Relaxed structures from a DFT study of one Ga atom on free-standing monolayer h-BN with a single N vacancy

They can include metastable forms and reference structures, such as a clean host or a free molecule. Learned potentials proposed many of the starting structures, and made any amorphous part.

A slab (B36GaN35), relaxed in r2SCAN+rVV10:
72
Lattice="14.9964 0 0 -7.4982 12.9873 0 0 0 14" pbc="T T F"
N 7.497 0 5.901
B 6.247 0.722 5.915
B 8.747 0.722 5.915
N 6.247 2.164 5.906
N 8.747 2.164 5.906
B 4.997 2.886 5.931
B 7.497 2.886 5.895
B 9.997 2.886 5.931
N -2.5 4.328 5.942
N 2.497 4.328 5.942
N 4.997 4.329 5.903
N 7.497 4.329 5.888
N 9.997 4.329 5.903
B -1.251 5.05 5.941
B 1.248 5.05 5.942
B 3.748 5.05 5.909
B 6.247 5.051 5.894
B 8.747 5.051 5.893
B 11.246 5.05 5.908
N -3.751 6.494 5.894
N -1.251 6.493 5.9
N 1.248 6.493 5.9
N 3.748 6.494 5.894
N 6.247 6.494 5.905
N 8.746 6.494 5.905
B -2.501 7.215 5.898
B -0.002 7.215 5.897
B 2.498 7.215 5.897
B 4.998 7.216 5.912
B 7.497 7.216 5.933
B 9.996 7.216 5.912
N -5.001 8.66 5.95
N -2.502 8.659 5.906
N -0.002 8.658 5.891
N 2.499 8.659 5.906
N 4.998 8.66 5.949
B -1.252 9.38 5.902
B 1.249 9.38 5.902
B 3.748 9.38 5.95
N -1.252 10.823 5.91
N 1.249 10.823 5.909
B -0.002 11.545 5.905
N 4.996 0 5.952
N 9.998 0 5.95
B 3.749 0.722 6.029
B 11.244 0.722 6.028
N 3.747 2.164 5.999
N 11.246 2.164 5.998
B 2.499 2.887 6.024
B 12.494 2.887 6.023
N -0.001 4.326 5.985
N 7.497 8.659 6.003
B -3.751 9.38 5.951
B 6.247 9.378 6.029
B 8.747 9.378 6.03
N -3.753 10.824 5.997
N 3.75 10.824 5.995
B -2.502 11.545 5.952
B 2.499 11.545 5.952
B -0.001 2.891 6.116
B -4.996 11.542 6.124
B 4.993 11.542 6.124
N 2.501 -0.001 6.166
N 12.493 -0.001 6.166
N -1.251 2.167 6.161
N 1.248 2.167 6.161
N -6.248 10.821 6.168
N 6.245 10.821 6.167
B 1.303 0.754 6.438
B 13.691 0.754 6.438
B 7.497 11.482 6.441
Ga -0.002 0.002 8.112

A slab (B36GaN35), relaxed in r2SCAN+rVV10:
72
Lattice="14.9964 0 0 -7.4982 12.9873 0 0 0 14" pbc="T T F"
B 1.156 0.543 5.714
B 7.611 11.731 5.7
B 3.729 0.703 5.816
B 6.236 0.718 5.839
N 1.169 2.038 5.758
N 3.717 2.14 5.773
N 6.227 2.163 5.828
B 2.439 2.812 5.758
B 4.97 2.877 5.792
N 2.47 4.279 5.77
N 4.979 4.323 5.783
N 7.479 4.337 5.846
B 1.233 5.019 5.802
B 3.724 5.031 5.772
B 6.23 5.058 5.807
N 1.249 6.473 5.792
N 3.747 6.491 5.772
N 6.241 6.51 5.795
N 8.735 6.508 5.847
B 0.003 7.199 5.821
B 2.498 7.21 5.778
B 4.999 7.241 5.781
B 7.489 7.239 5.814
N -2.49 8.644 5.85
N 0.009 8.646 5.817
N 2.511 8.66 5.782
N 5.024 8.706 5.78
N 7.499 8.695 5.803
B -1.24 9.368 5.836
B 1.258 9.376 5.809
B 3.759 9.4 5.788
B 8.75 9.406 5.844
B 6.28 9.46 5.787
N -1.238 10.813 5.839
N 1.258 10.822 5.835
N 3.765 10.843 5.834
N -6.233 10.855 5.841
N 6.317 10.96 5.78
B -4.962 11.522 5.841
B -2.485 11.534 5.845
B 0.007 11.541 5.843
N -5.014 12.953 5.823
N -2.509 12.977 5.836
N 7.49 -0.001 5.854
N 9.988 0.006 5.928
B 8.735 0.726 5.898
N 8.728 2.17 5.915
B 7.477 2.89 5.862
N -0.012 4.29 5.874
N 9.98 4.336 5.927
B -1.253 5.028 5.904
B 11.237 5.047 5.92
B 8.731 5.061 5.872
N -1.248 6.475 5.86
N 11.241 6.491 5.878
B -2.496 7.2 5.863
B 9.992 7.221 5.862
N -5 8.667 5.86
B -3.737 9.366 5.857
N -3.726 10.805 5.854
B 2.505 11.551 5.869
B 5.008 11.587 5.92
B -0.03 2.834 5.95
B 9.977 2.894 5.974
N 12.486 4.319 5.958
B 11.226 0.733 6.054
N 11.223 2.172 6.079
B 12.484 2.878 6.077
N 12.479 0.015 6.167
N 13.731 2.15 6.211
B 13.698 0.736 6.555
Ga 6.624 12.38 8.3

A slab (B36GaN35), relaxed in r2SCAN+rVV10:
72
Lattice="14.9964 0 0 -7.4982 12.9873 0 0 0 14" pbc="T T F"
Ga 0 0 5.892
B 1.304 0.753 7.564
B 13.691 0.753 7.564
B 7.497 11.481 7.563
N 2.501 -0.001 7.838
N 12.493 -0.001 7.836
N -1.251 2.167 7.837
N 1.249 2.167 7.838
N -6.248 10.821 7.837
N 6.245 10.821 7.836
B -0.001 2.891 7.881
B -4.996 11.542 7.881
B 4.994 11.542 7.88
N 9.998 0 8.05
B 3.749 0.722 7.974
B 11.245 0.722 7.971
N 3.748 2.164 7.999
N 11.246 2.164 7.997
B 2.499 2.887 7.974
B 12.495 2.887 7.972
N -0.001 4.326 8.009
N 7.497 8.658 7.997
B 6.247 9.378 7.971
B 8.747 9.378 7.972
N -3.753 10.824 8.009
N 3.75 10.824 8.007
N 4.996 0 8.052
N 7.497 0 8.099
B 6.247 0.722 8.084
B 8.747 0.722 8.083
N 6.247 2.164 8.089
N 8.747 2.164 8.088
B 4.997 2.886 8.064
B 7.497 2.886 8.097
B 9.997 2.886 8.062
N -2.5 4.328 8.05
N 2.497 4.328 8.052
N 4.997 4.329 8.089
N 7.497 4.329 8.102
N 9.997 4.329 8.088
B -1.251 5.05 8.052
B 1.248 5.05 8.053
B 3.748 5.05 8.085
B 6.247 5.051 8.097
B 8.747 5.051 8.096
B 11.246 5.05 8.083
N -3.75 6.494 8.099
N -1.251 6.493 8.093
N 1.248 6.493 8.094
N 3.748 6.494 8.1
N 6.247 6.494 8.088
N 8.747 6.494 8.088
B -2.501 7.215 8.098
B -0.001 7.215 8.099
B 2.498 7.215 8.098
B 4.998 7.216 8.084
B 7.497 7.216 8.062
B 9.996 7.216 8.083
N -5.001 8.659 8.051
N -2.502 8.659 8.094
N -0.001 8.658 8.108
N 2.499 8.659 8.093
N 4.998 8.659 8.05
B -3.751 9.38 8.052
B -1.251 9.38 8.099
B 1.249 9.38 8.098
B 3.749 9.38 8.051
N -1.252 10.823 8.094
N 1.25 10.823 8.093
B -2.501 11.545 8.052
B -0.001 11.544 8.098
B 2.499 11.545 8.05

A slab (B36GaN35), relaxed in r2SCAN+rVV10:
72
Lattice="14.9964 0 0 -7.4982 12.9873 0 0 0 14" pbc="T T F"
Ga 6.493 12.523 5.708
B 7.482 11.503 7.447
N 6.251 10.803 7.839
N 8.726 10.821 7.774
N 7.492 8.636 7.903
B 6.248 9.358 7.942
B 8.734 9.376 7.896
N 8.745 6.476 8.037
B 7.494 7.195 8.004
B 9.99 7.21 8.033
N 9.983 8.656 7.999
B -5.059 11.547 8.037
N -1.212 2.16 8.13
B 0 2.929 8.13
B 12.522 2.874 8.122
N -2.492 4.323 8.09
N 2.486 4.327 8.148
N 7.496 4.31 8.141
N 10.004 4.312 8.118
N -0.003 4.358 8.103
B 6.242 5.031 8.13
B 8.749 5.032 8.1
B 11.251 5.043 8.09
B -1.255 5.068 8.09
B 1.249 5.068 8.124
N -1.257 6.509 8.093
N 1.247 6.509 8.128
N 3.744 6.488 8.134
N 6.244 6.475 8.073
N 11.243 6.49 8.066
B -2.51 7.226 8.08
B -0.005 7.23 8.121
B 2.5 7.223 8.139
B 4.997 7.203 8.095
N 5 8.648 8.071
N -2.515 8.67 8.091
N -0.006 8.672 8.15
B -3.771 9.389 8.056
B -1.263 9.391 8.144
B 3.757 9.382 8.132
N -3.789 10.834 8.102
B 5.039 11.532 8.088
N 4.941 0 8.231
N 7.495 0 8.231
N 10.051 -0.001 8.225
B 3.656 0.707 8.244
B 6.219 0.71 8.231
B 8.77 0.71 8.222
B 11.332 0.709 8.211
N 11.28 2.148 8.18
N 1.213 2.169 8.168
N 3.713 2.15 8.231
N 6.234 2.152 8.222
N 8.758 2.151 8.201
B 2.474 2.878 8.177
B 4.977 2.868 8.211
B 7.496 2.867 8.19
B 10.014 2.867 8.168
N 4.987 4.313 8.17
B 3.74 5.043 8.152
N 2.502 8.667 8.156
B 1.25 9.389 8.176
N -1.268 10.833 8.19
N 1.256 10.832 8.214
N 3.774 10.826 8.176
B -2.535 11.546 8.184
B -0.006 11.546 8.216
B 2.521 11.544 8.217
N -5.148 12.982 8.241
N 5.151 12.978 8.223
B 1.051 0.731 8.285
B 13.966 0.724 8.292

A slab (B36GaN35), relaxed in r2SCAN+rVV10:
72
Lattice="14.9964 0 0 -7.4982 12.9873 0 0 0 14" pbc="T T F"
B 8.362 11.244 5.783
Ga 7.103 12.579 6.274
N -5.868 10.625 6.696
B 1.318 0.645 7.148
B 13.361 0.846 7.059
N 6.162 10.939 7.241
N 1.216 2.094 7.338
N 7.528 8.711 7.325
B 8.85 9.29 7.261
B -4.828 11.486 7.307
N 13.624 2.209 7.424
B -0.062 2.844 7.44
B 6.249 9.507 7.352
N -4.939 12.93 7.377
B 2.467 2.853 7.536
N 2.478 4.305 7.608
N 6.244 6.529 7.638
B 4.996 7.261 7.623
B 7.493 7.266 7.594
N 5.011 8.712 7.584
B 4.932 11.576 7.595
N 12.344 0.052 7.669
B 3.764 0.702 7.692
N 3.726 2.146 7.674
N -0.025 4.286 7.671
N 4.98 4.338 7.73
B 1.227 5.024 7.687
B 3.73 5.054 7.664
N 3.744 6.506 7.676
N -4.965 8.632 7.73
B 4.972 2.891 7.802
B 12.433 2.912 7.843
B 6.228 5.081 7.764
N 1.243 6.471 7.811
N 8.729 6.523 7.8
B 2.492 7.214 7.785
B 3.749 9.4 7.784
N -3.691 10.794 7.792
N 7.466 4.354 7.917
B -1.262 5.026 7.868
B 8.714 5.081 7.941
B 0.003 7.196 7.945
B 9.997 7.203 7.882
N 2.501 8.656 7.887
B -3.712 9.347 7.852
N 3.716 10.839 7.887
N -2.504 12.98 7.941
B 11.16 0.753 8.026
N 6.214 2.176 7.982
N 11.19 2.198 8.045
B 7.46 2.91 8.036
N 12.47 4.339 7.974
B 11.222 5.057 8.046
N -1.247 6.469 7.97
N 11.239 6.493 8.033
B -2.494 7.192 8.025
N -2.484 8.636 8.034
B 1.256 9.373 8.041
B -2.472 11.536 7.991
B 6.229 0.731 8.058
B 9.949 2.916 8.118
N 9.958 4.359 8.068
N 0.008 8.639 8.056
B -1.235 9.364 8.091
N -1.244 10.811 8.145
B 2.481 11.552 8.1
N 7.466 0.006 8.202
N 9.944 0.012 8.208
B 8.706 0.739 8.217
N 8.701 2.188 8.17
N 1.24 10.816 8.157
B -0.003 11.544 8.188

A slab (B36GaN35), relaxed in r2SCAN+rVV10:
72
Lattice="14.9964 0 0 -7.4982 12.9873 0 0 0 14" pbc="T T F"
Ga 0.009 0.04 5.803
B 7.496 11.338 7.068
N 6.257 10.738 7.506
N 8.735 10.739 7.508
N 2.349 0.014 7.623
N 12.646 0.013 7.621
B -5.066 11.529 7.605
B 5.063 11.528 7.603
N 4.94 0.008 7.729
N 10.054 0.008 7.724
B 3.659 0.721 7.735
B 11.334 0.72 7.73
B 1.089 0.825 7.711
B 13.905 0.821 7.713
N 7.497 0.006 7.759
B 6.221 0.716 7.769
B 8.773 0.716 7.766
N 6.233 2.155 7.826
N 8.761 2.155 7.821
N 7.497 8.607 7.814
B 6.25 9.329 7.763
B 8.743 9.329 7.763
N -3.792 10.837 7.751
N -1.266 10.841 7.817
N 1.264 10.841 7.817
N 3.789 10.837 7.75
B -2.534 11.552 7.761
B -0.001 11.553 7.793
B 2.531 11.552 7.76
N 3.71 2.158 7.877
N 11.284 2.158 7.866
B 4.977 2.871 7.895
B 7.497 2.868 7.859
B 10.016 2.871 7.885
N 7.497 4.306 7.928
B 7.497 7.178 7.923
N 4.998 8.637 7.904
N 9.996 8.637 7.899
N -2.511 8.678 7.939
N 2.508 8.678 7.945
B -3.77 9.388 7.858
B -1.259 9.4 7.907
B 1.256 9.4 7.91
B 3.767 9.388 7.862
B 2.484 2.901 8.033
B 12.51 2.901 8.022
N 4.986 4.312 7.98
N 10.008 4.312 7.968
B 3.744 5.05 8.048
B 6.243 5.026 7.963
B 8.751 5.026 7.957
B 11.25 5.05 8.034
N -3.747 6.492 8.026
N 3.745 6.492 8.039
N 6.243 6.466 7.97
N 8.751 6.466 7.965
B -2.508 7.235 8.026
B 2.505 7.235 8.035
B 4.998 7.199 7.977
B 9.996 7.199 7.969
N -0.001 8.685 7.968
N -1.224 2.202 8.065
N 1.222 2.203 8.072
B -0.001 2.953 8.141
N -2.494 4.341 8.098
N 2.492 4.341 8.111
B -1.256 5.085 8.144
N -1.254 6.524 8.099
N 1.251 6.525 8.105
B -0.001 7.245 8.064
N -0.002 4.378 8.197
B 1.253 5.085 8.151

A slab (B36GaN35), relaxed in r2SCAN+rVV10:
72
Lattice="14.9964 0 0 -7.4982 12.9873 0 0 0 14" pbc="T T F"
B -3.723 9.359 5.847
N -3.708 10.798 5.805
B -2.469 11.531 5.843
B 6.245 0.719 5.935
N -3.75 6.497 5.936
B -2.486 7.199 5.947
B 9.998 7.219 5.941
N -2.475 8.64 5.882
N -4.987 8.659 5.893
B -1.225 9.365 5.92
N -1.223 10.81 5.878
B -4.942 11.511 5.875
B 0.02 11.54 5.941
N -2.494 12.976 5.888
N -0.004 12.985 5.928
N 9.979 0.01 6.046
B 3.754 0.702 5.981
B 8.733 0.729 5.974
N 6.227 2.163 6.005
N 8.721 2.175 5.974
B 7.474 2.894 6.003
B 9.965 2.904 6.014
N 7.478 4.34 6.046
N 9.975 4.347 5.978
B 8.728 5.067 6.006
B 11.233 5.059 5.981
N -1.238 6.475 6.038
N 8.737 6.513 6.008
N 0.022 8.644 6.021
B 8.766 9.386 5.984
N -6.203 10.828 5.953
N 1.271 10.821 6.034
N -4.979 12.945 5.951
N 3.724 2.135 6.142
N 11.203 2.189 6.118
B 4.975 2.876 6.11
N 12.478 4.34 6.052
B -1.253 5.03 6.114
B 6.232 5.059 6.138
B 0.013 7.198 6.085
B 7.494 7.24 6.111
N 7.511 8.694 6.143
B 1.27 9.376 6.082
B 2.515 11.556 6.11
B 11.204 0.749 6.182
B 12.451 2.908 6.185
N -0.009 4.287 6.24
N 4.983 4.321 6.184
B 1.239 5.018 6.246
B 3.731 5.03 6.249
N 1.257 6.471 6.19
N 6.247 6.51 6.184
B 2.506 7.21 6.218
B 5.007 7.24 6.247
N 2.522 8.662 6.187
B 3.771 9.404 6.244
N 3.78 10.851 6.238
B 1.259 0.531 6.311
B 2.454 2.81 6.285
N 2.477 4.276 6.292
N 3.754 6.49 6.257
N 5.033 8.704 6.289
B 6.291 9.456 6.283
B 7.662 11.633 6.302
N 1.185 2.03 6.391
B -0.048 2.837 6.385
N 6.332 10.946 6.389
B 5.015 11.609 6.384
N 12.425 0.053 6.455
N 13.665 2.197 6.455
B 13.559 0.827 6.9
Ga 0.014 0.007 8.195

A slab (B36GaN35), relaxed in r2SCAN+rVV10:
72
Lattice="14.9964 0 0 -7.4982 12.9873 0 0 0 14" pbc="T T F"
Ga 7.515 12.954 5.804
B 13.565 0.827 7.075
N 12.428 0.053 7.518
N 13.666 2.199 7.513
N 1.185 2.029 7.621
B -0.048 2.838 7.604
N 6.333 10.945 7.618
B 5.017 11.61 7.606
B 1.254 0.535 7.714
B 2.453 2.811 7.732
N -0.01 4.288 7.748
N 2.476 4.276 7.724
N 5.033 8.704 7.723
B 6.291 9.457 7.73
B 7.667 11.63 7.703
B 11.204 0.75 7.778
N 11.202 2.191 7.833
B 12.45 2.909 7.775
N 4.982 4.322 7.832
B 1.239 5.019 7.756
B 3.73 5.031 7.768
N 1.257 6.472 7.81
N 3.753 6.491 7.756
N 6.246 6.511 7.831
B 2.506 7.211 7.787
B 5.006 7.241 7.767
N 2.522 8.663 7.81
B 3.771 9.405 7.756
N 3.781 10.852 7.75
N 9.978 0.011 7.915
N 3.723 2.135 7.875
B 4.974 2.877 7.9
B 9.965 2.905 7.945
N 7.477 4.341 7.948
N 12.477 4.341 7.912
B -1.254 5.031 7.862
B 6.231 5.06 7.872
N -1.239 6.476 7.941
B 0.012 7.199 7.903
B 7.494 7.241 7.899
N 7.511 8.694 7.873
B 1.27 9.377 7.904
N 1.271 10.822 7.942
B 2.515 11.557 7.865
B 3.752 0.702 8.028
B 8.733 0.73 7.99
N 6.226 2.164 7.99
N 8.721 2.175 7.99
B 7.474 2.895 7.98
N 9.975 4.347 7.989
B 8.728 5.067 7.98
B 11.232 5.059 7.988
N -3.75 6.497 8.043
N 8.737 6.513 7.989
B -2.487 7.2 8.033
N 0.022 8.645 7.963
B 8.767 9.385 8.029
B 0.02 11.541 8.034
N -0.004 12.986 8.045
B 6.245 0.719 8.052
B 9.998 7.219 8.051
N -2.475 8.641 8.103
N -4.986 8.658 8.109
B -3.723 9.359 8.149
B -1.225 9.365 8.062
N -6.203 10.826 8.066
N -1.223 10.81 8.103
B -4.942 11.511 8.138
B -2.469 11.531 8.148
N -4.982 12.945 8.063
N -2.494 12.976 8.109
N -3.708 10.799 8.196
